Relaxed structures from a DFT study of interstitial O in amorphous In-Ga oxide (In:Ga = 1:2)

They can include metastable forms and reference structures, such as a clean host or a free molecule. Learned potentials proposed many of the starting structures, and made any amorphous part.

A periodic cell (Ga48In24O109, charge -2), relaxed in HSE06:
181
Lattice="13.1035 0 0 0 13.1035 0 0 0 13.1035" pbc="T T T"
O 3.258 9.971 0.022
O 5.661 1.169 0.058
O 3.475 2.698 0.126
In 9.403 10.297 0.101
O 3.241 12.766 0.176
Ga 4.562 6.129 0.359
O 0.791 8.407 0.457
O 8.649 8.466 0.811
O 6.501 6.536 0.86
O 0.733 11.367 0.949
O 5.997 9.52 1.048
O 10.773 0.724 1.181
Ga 3.26 1.214 1.182
O 6.112 3.535 1.206
O 8.658 2.847 1.25
O 3.697 7.774 1.283
In 7.889 4.92 1.39
O 11.2 10.029 1.38
Ga 11.714 5.238 1.495
In 6.983 1.624 1.589
Ga 4.231 9.538 1.57
Ga 0.452 3.057 1.711
O 9.829 5.774 1.677
Ga 7.013 8.113 1.66
O 9.124 11.606 1.661
O 11.657 3.338 1.847
In 10.309 7.878 1.989
Ga 10.203 2.306 2.068
O 4.306 5.363 2.053
O 1.715 1.805 2.176
Ga 0.597 7.913 2.244
O 0.484 4.777 2.337
O 12.133 6.947 2.275
In 11.068 11.971 2.345
O 6.898 12.953 2.601
O 4.165 0.906 2.709
Ga 5.309 3.912 2.862
O 3.295 10.249 2.949
In 1.326 11.154 2.897
Ga 3.617 6.797 3.029
O 1.801 6.923 3.24
Ga 8.152 11.812 3.178
O 7.66 7.764 3.297
O 0.277 9.391 3.315
O 12.689 12.425 3.444
O 6.943 4.918 3.463
O 4.857 8.191 3.548
O 6.494 2.392 3.719
Ga 2.815 1.593 3.838
O 9.606 2.239 3.81
O 3.785 3.299 3.793
Ga 0.612 5.542 4.016
O 10.144 8.688 3.998
O 2.091 12.696 4.047
In 5.633 0.441 4.162
O 7.494 10.412 4.153
O 9.745 12.287 4.159
In 6.255 6.706 4.464
Ga 4.281 9.674 4.542
O 4.332 5.978 4.66
Ga 8.411 8.838 4.707
In 8.043 3.466 4.784
In 12.048 8.899 4.841
O 4.928 11.485 4.827
Ga 0.373 0.142 4.918
O 1.314 1.831 4.93
O 12.445 4.122 4.91
O 12.809 6.858 5.006
Ga 3.635 4.407 5.247
O 9.732 5.074 5.219
O 1.82 4.748 5.309
O 3.995 0.968 5.44
In 10.106 1.012 5.37
O 7.15 12.868 5.481
O 2.822 9.889 5.728
O 11.598 10.8 5.703
Ga 0.733 3.313 5.784
O 7.703 7.449 5.833
Ga 6.543 11.046 5.766
Ga 9.891 11.313 5.81
In 3.056 12.072 5.79
O 5.674 9.289 5.909
O 12.082 0.947 5.963
Ga 11.325 4.807 6.172
O 8.672 2.151 6.445
O 7.269 4.783 6.42
Ga 8.68 5.988 6.382
O 8.723 10.019 6.35
O 0.965 12.254 6.408
O 4.561 3.682 6.62
Ga 0.326 7.083 6.752
O 12.82 8.797 6.806
Ga 4.525 1.869 6.948
O 9.486 12.72 6.909
Ga 7.677 0.442 7.175
O 2.107 7.402 7.211
O 5.07 6.52 7.313
O 12.549 5.656 7.435
Ga 5.711 8.309 7.44
Ga 2.6 9.208 7.392
In 12.892 10.842 7.374
O 0.399 2.903 7.516
O 10.643 3.88 7.622
O 6.022 1.197 7.742
Ga 12.676 1.294 7.72
O 6.743 11.431 7.66
O 3.596 12.046 7.747
Ga 6.164 5.043 7.867
O 9.614 6.372 7.873
Ga 3.321 6.271 8.002
Ga 9.558 2.493 8.227
O 2.453 4.694 8.228
Ga 8.275 10.295 8.214
O 3.222 1.665 8.276
O 4.162 8.935 8.362
O 7.1 8.835 8.486
O 1.456 10.085 8.54
O 11.065 1.358 8.597
Ga 2.58 0.033 8.9
O 0.694 0.305 8.906
O 8.365 1.176 8.869
O 5.654 3.785 9.046
In 0.417 4.463 9.002
O 9.716 9.212 8.975
O 11.672 11.265 8.993
Ga 10.282 5.109 9.109
In 5.129 11.468 9.076
O 7.042 6.051 9.232
In 8.544 7.538 9.285
In 3.658 3.366 9.375
O 8.732 11.552 9.531
In 10.386 12.839 9.643
In 6.574 1.95 9.724
O 9.106 3.747 9.664
O 3.775 6.564 9.766
Ga 11.046 9.85 10.022
O 11.764 4.831 10.16
O 0.809 6.252 10.238
Ga 4.179 8.397 10.267
Ga 1.1 9.569 10.251
O 3.483 12.248 10.252
O 0.02 2.796 10.391
O 6.216 12.873 10.441
O 10.045 6.596 10.465
O 12.525 8.774 10.49
O 5.223 9.952 10.5
Ga 0.295 0.991 10.629
O 4.706 2.17 10.834
O 2.437 4.077 10.871
Ga 2.45 5.929 10.934
O 2.445 8.551 10.97
Ga 7.834 12.226 11.002
In 6.504 6.004 11.21
O 11.863 0.278 11.29
O 1.981 1.103 11.292
In 12.121 6.745 11.258
O 7.831 7.797 11.373
O 9.22 0.219 11.498
Ga 8.852 3.558 11.509
O 0.911 10.884 11.516
O 7.198 2.828 11.553
In 4.446 0.278 11.67
Ga 12.141 3.67 11.74
O 10.838 10.548 11.731
O 5.125 7.616 11.772
In 6.398 9.275 12.043
Ga 2.036 2.767 12.076
O 10.479 2.795 12.074
O 5.128 4.85 12.159
Ga 9.307 6.958 12.206
O 7.694 10.853 12.179
O 8.408 5.244 12.31
Ga 10.602 0.952 12.456
Ga 5.383 2.998 12.523
O 2.782 6.355 12.646
O 12.088 5.229 12.768
O 10.868 7.74 12.758
Ga 2.116 11.411 12.825
Ga 2.518 8.202 12.882
In 12.57 9.998 12.895
O 0.433 2.933 12.97
